Relaxed structures: P-6m2 WC(10-10) on P-3m1 La2O3(01-11)

10 cells of WC(10-10) on 3 of La2O3(01-11), with [1-21-3] along [2-1-10]; the film is strained by +4.7% and −4.9% in the plane and +0.0% along its normal. The learned potential PET-MAD placed the film on the substrate, for up to three pairs of terminations. DFT then relaxed up to 6 Å on each side of the interface, with the rest of the substrate held and the rest of the film rigid, and the same atoms of each slab alone.

The interface (50 C, 42 La, 63 O and 50 W atoms), relaxed in r2SCAN+rVV10:
205
Lattice="3.9241 0 0 -1.9621 20.8888 0 0 0 46.08" pbc="T T F"
O 1.96 5.966 6.999
O -0.002 12.929 6.999
O 1.96 19.892 6.999
La -0.005 4.836 7.584
La 1.957 11.799 7.584
La -0.005 18.762 7.584
O 1.967 2.831 8.009
O 0.005 9.794 8.009
O 1.967 16.757 8.009
La -0.002 1.047 8.143
La 1.96 8.01 8.143
La -0.002 14.973 8.143
O 0 6.905 8.789
O 1.962 13.868 8.789
O 0 20.831 8.789
O 0.001 4.345 9.857
O 1.963 11.308 9.857
O 0.001 18.271 9.857
La 1.962 3.182 10.48
La 0 10.145 10.48
La 1.961 17.107 10.48
O -0.001 1.306 10.688
O 1.961 8.269 10.688
O -0.001 15.232 10.688
La 0 6.434 11.07
La 1.963 13.397 11.07
La 0.001 20.36 11.07
O 1.964 5.313 11.712
O 0.002 12.276 11.712
O 1.964 19.239 11.712
O 1.962 2.653 12.807
O 0 9.616 12.807
O 1.962 16.579 12.807
La 0 1.525 13.474
La 1.962 8.488 13.474
La 0 15.451 13.474
O 0 6.635 13.735
O 1.962 13.598 13.735
O 0 20.56 13.735
La 1.962 4.781 13.996
La 0 11.744 13.996
La 1.962 18.706 13.996
O 0 3.653 14.664
O 1.962 10.616 14.664
O 0 17.579 14.664
O 0 0.994 15.773
O 1.962 7.957 15.773
O 0 14.92 15.773
La 0 6.83 16.44
La 1.962 13.793 16.44
La 0 20.756 16.44
O 1.962 4.976 16.701
O 0 11.939 16.701
O 1.962 18.902 16.701
La 0 3.122 16.963
La 1.962 10.085 16.963
La 0 17.048 16.963
O 1.962 1.995 17.63
O 0 8.958 17.63
O 1.962 15.921 17.63
O 0 6.298 18.739
O 1.962 13.261 18.739
O 0 20.224 18.739
La 1.962 5.171 19.406
La 0 12.134 19.406
La 1.962 19.097 19.406
O 0 3.317 19.668
O 1.962 10.28 19.668
O 0 17.243 19.668
La 1.962 1.463 19.929
La 0 8.426 19.929
La 1.962 15.389 19.929
O 0 0.336 20.596
O 1.962 7.299 20.596
O 0 14.262 20.596
O 1.91 4.594 21.7
O 0.001 11.523 21.71
O 2.03 18.495 21.699
La -0.055 3.436 22.405
La 0.068 17.463 22.417
O 1.897 1.615 22.507
La 1.963 10.418 22.479
La 1.883 6.676 22.95
O -0.012 8.672 22.932
La 0.008 13.697 22.874
O 2.056 15.585 22.888
La -1.872 20.769 22.907
O 1.97 12.573 23.522
O 0.095 19.534 23.51
O -0.08 5.548 23.608
O -0.154 2.453 24.581
O 0.152 16.972 24.846
O 1.928 10.16 24.913
O 1.92 7.271 25.326
O -0.017 13.929 25.33
La 2.131 15.768 25.379
La -0.015 8.803 25.476
O -1.768 20.51 25.456
La 1.785 1.889 25.561
O 1.749 4.126 25.762
La 1.907 12.294 25.809
La 0.213 19.189 25.809
La -0.23 5.226 25.925
O -0.069 11.245 26.984
O -1.653 17.705 26.994
C -0.147 11.271 28.371
C -1.552 17.597 28.365
C 0.859 0.873 28.49
C 3.012 2.957 28.463
C 1.223 5.05 28.538
C -0.529 7.127 28.45
C 1.613 9.255 28.487
C 2.001 13.34 28.469
C 0.229 15.53 28.477
C 0.613 19.624 28.527
W 2.788 0.883 29.162
W 1.022 2.968 29.186
W 3.173 5.032 29.22
W 1.423 7.115 29.164
W -0.354 9.176 29.191
W 1.811 11.28 29.21
W 0.049 13.4 29.183
W 2.18 15.46 29.173
W 0.424 17.575 29.203
W -1.335 19.689 29.207
C 1.926 1.917 30.87
C 0.153 3.993 30.89
C 2.304 6.092 30.883
C 0.546 8.167 30.869
C 2.705 10.261 30.871
C 0.919 12.347 30.863
C -0.838 14.432 30.858
C 1.328 16.533 30.86
C -0.457 18.612 30.875
C 1.711 20.712 30.873
W -0.042 1.916 31.703
W 2.114 4.002 31.713
W 0.348 6.092 31.71
W 2.506 8.177 31.707
W 0.739 10.264 31.707
W -1.034 12.35 31.703
W 1.124 14.438 31.7
W -0.639 16.53 31.702
W 1.513 18.617 31.707
W -0.247 20.712 31.705
C 0.835 0.865 33.386
C 2.993 2.953 33.386
C 1.227 5.042 33.386
C -0.538 7.131 33.386
C 1.62 9.22 33.386
C -0.146 11.309 33.386
C 2.012 13.398 33.386
C 0.246 15.487 33.386
C -1.519 17.576 33.386
C 0.639 19.664 33.386
W 2.794 0.865 34.222
W 1.028 2.954 34.222
W 3.186 5.043 34.222
W 1.42 7.131 34.222
W -0.346 9.22 34.222
W 1.813 11.309 34.222
W 0.047 13.398 34.222
W 2.205 15.487 34.222
W 0.439 17.576 34.222
W -1.327 19.665 34.222
C 1.912 1.909 35.899
C 0.146 3.998 35.899
C 2.304 6.087 35.899
C 0.538 8.176 35.899
C 2.696 10.264 35.899
C 0.931 12.353 35.899
C -0.835 14.442 35.899
C 1.323 16.531 35.899
C -0.443 18.62 35.899
C 1.715 20.709 35.899
W -0.051 1.911 36.755
W 2.107 3.999 36.755
W 0.341 6.088 36.755
W 2.5 8.177 36.755
W 0.734 10.266 36.755
W -1.032 12.355 36.755
W 1.126 14.444 36.755
W -0.64 16.533 36.755
W 1.519 18.622 36.755
W -0.247 20.71 36.755
C 0.83 0.864 38.459
C 2.988 2.953 38.459
C 1.223 5.042 38.459
C -0.543 7.13 38.459
C 1.615 9.219 38.459
C -0.151 11.308 38.459
C 2.007 13.397 38.459
C 0.242 15.486 38.459
C -1.524 17.575 38.459
C 0.634 19.664 38.459
W 2.793 0.864 39.182
W 1.027 2.953 39.182
W 3.186 5.042 39.182
W 1.42 7.131 39.182
W -0.346 9.22 39.182
W 1.812 11.309 39.182
W 0.046 13.398 39.182
W 2.205 15.486 39.182
W 0.439 17.575 39.182
W -1.327 19.664 39.182

The strained slab of P-6m2 WC(10-10) alone (50 C and 50 W atoms), relaxed in r2SCAN+rVV10:
100
Lattice="3.9241 0 0 -1.9621 20.8888 0 0 0 24" pbc="T T F"
C 0.882 0.967 6.667
C 3.04 3.056 6.667
C 1.274 5.145 6.666
C -0.492 7.233 6.666
C 1.666 9.322 6.667
C -0.1 11.411 6.666
C 2.059 13.5 6.666
C 0.293 15.589 6.667
C -1.473 17.678 6.667
C 0.685 19.767 6.666
W 2.844 0.967 7.298
W 1.078 3.056 7.298
W 3.236 5.144 7.298
W 1.47 7.233 7.298
W -0.296 9.322 7.298
W 1.862 11.411 7.298
W 0.097 13.5 7.298
W 2.255 15.589 7.298
W 0.489 17.678 7.298
W -1.277 19.767 7.298
C 1.961 2.011 9.003
C 0.195 4.1 9.003
C 2.353 6.189 9.003
C 0.587 8.278 9.003
C 2.746 10.367 9.003
C 0.98 12.455 9.003
C -0.786 14.544 9.003
C 1.372 16.633 9.003
C -0.394 18.722 9.003
C 1.765 20.811 9.003
W -0.001 2.011 9.83
W 2.157 4.1 9.83
W 0.391 6.189 9.83
W 2.55 8.278 9.83
W 0.784 10.367 9.83
W -0.982 12.456 9.83
W 1.176 14.545 9.83
W -0.59 16.634 9.83
W 1.569 18.722 9.83
W -0.197 20.811 9.83
C 0.883 0.967 11.506
C 3.041 3.056 11.506
C 1.275 5.145 11.506
C -0.49 7.234 11.506
C 1.668 9.322 11.506
C -0.098 11.411 11.506
C 2.06 13.5 11.506
C 0.294 15.589 11.506
C -1.471 17.678 11.506
C 0.687 19.767 11.506
W 2.842 0.967 12.342
W 1.076 3.056 12.342
W 3.234 5.145 12.342
W 1.468 7.234 12.342
W -0.298 9.323 12.342
W 1.861 11.412 12.342
W 0.095 13.501 12.342
W 2.253 15.59 12.342
W 0.487 17.678 12.342
W -1.279 19.767 12.342
C 1.96 2.012 14.019
C 0.194 4.1 14.019
C 2.352 6.189 14.019
C 0.586 8.278 14.019
C 2.744 10.367 14.019
C 0.979 12.456 14.019
C -0.787 14.545 14.019
C 1.371 16.634 14.019
C -0.395 18.723 14.019
C 1.763 20.811 14.019
W -0.003 2.013 14.875
W 2.155 4.102 14.875
W 0.389 6.191 14.875
W 2.548 8.28 14.875
W 0.782 10.368 14.875
W -0.984 12.457 14.875
W 1.174 14.546 14.875
W -0.592 16.635 14.875
W 1.566 18.724 14.875
W -0.199 20.813 14.875
C 0.878 0.966 16.579
C 3.037 3.055 16.579
C 1.271 5.144 16.579
C -0.495 7.233 16.579
C 1.663 9.322 16.579
C -0.103 11.411 16.579
C 2.055 13.5 16.579
C 0.29 15.588 16.579
C -1.476 17.677 16.579
C 0.682 19.766 16.579
W 2.841 0.967 17.302
W 1.075 3.056 17.302
W 3.234 5.144 17.302
W 1.468 7.233 17.302
W -0.298 9.322 17.302
W 1.86 11.411 17.302
W 0.094 13.5 17.302
W 2.253 15.589 17.302
W 0.487 17.678 17.302
W -1.279 19.767 17.302
